Relaxed crystal structures

MnFeSi2Te2 (C2/m), relaxed in r2SCAN:
{"group": "C2/m", "cell": {"a": 7.119, "b": 3.96, "c": 9.04, "beta": 111.92}, "sites": [["Mn", "2a", 0, 0, 0], ["Fe", "2c", 0, 0, 0.5], ["Si", "4i", 0.3551, 0, 0.5513], ["Te", "4i", 0.2552, 0, 0.8095]]}

MgFeSi2Te2 (C2/m), relaxed in r2SCAN:
{"group": "C2/m", "cell": {"a": 7.147, "b": 4.02, "c": 9.098, "beta": 111.85}, "sites": [["Mg", "2a", 0, 0, 0], ["Fe", "2c", 0, 0, 0.5], ["Si", "4i", 0.3534, 0, 0.5494], ["Te", "4i", 0.2522, 0, 0.8013]]}

MnFeSi2As2 (C2/m), relaxed in r2SCAN:
{"group": "C2/m", "cell": {"a": 7.217, "b": 3.579, "c": 8.521, "beta": 116.58}, "sites": [["Mn", "2a", 0, 0, 0], ["Fe", "2c", 0, 0, 0.5], ["Si", "4i", 0.3647, 0, 0.5862], ["As", "4i", 0.2494, 0, 0.8068]]}

Mn2FeCo3Si2 (Pn-3m), relaxed in r2SCAN:
{"group": "Pn-3m", "origin": 2, "cell": {"a": 5.572}, "sites": [["Fe", "2a", 0.25, 0.25, 0.25], ["Si", "4b", 0, 0, 0], ["Mn", "4c", 0.5, 0.5, 0.5], ["Co", "6d", 0.25, 0.75, 0.75]]}

Mn2FeCo3Si2 (R3m), relaxed in r2SCAN:
{"group": "R3m", "cell": {"a": 3.971, "c": 19.398}, "sites": [["Si", "3a", 0, 0, 0], ["Co", "3a", 0, 0, 0.1254], ["Fe", "3a", 0, 0, 0.2486], ["Mn", "3a", 0, 0, 0.3751], ["Si", "3a", 0, 0, 0.4981], ["Co", "3a", 0, 0, 0.6234], ["Mn", "3a", 0, 0, 0.7496], ["Co", "3a", 0, 0, 0.8754]]}
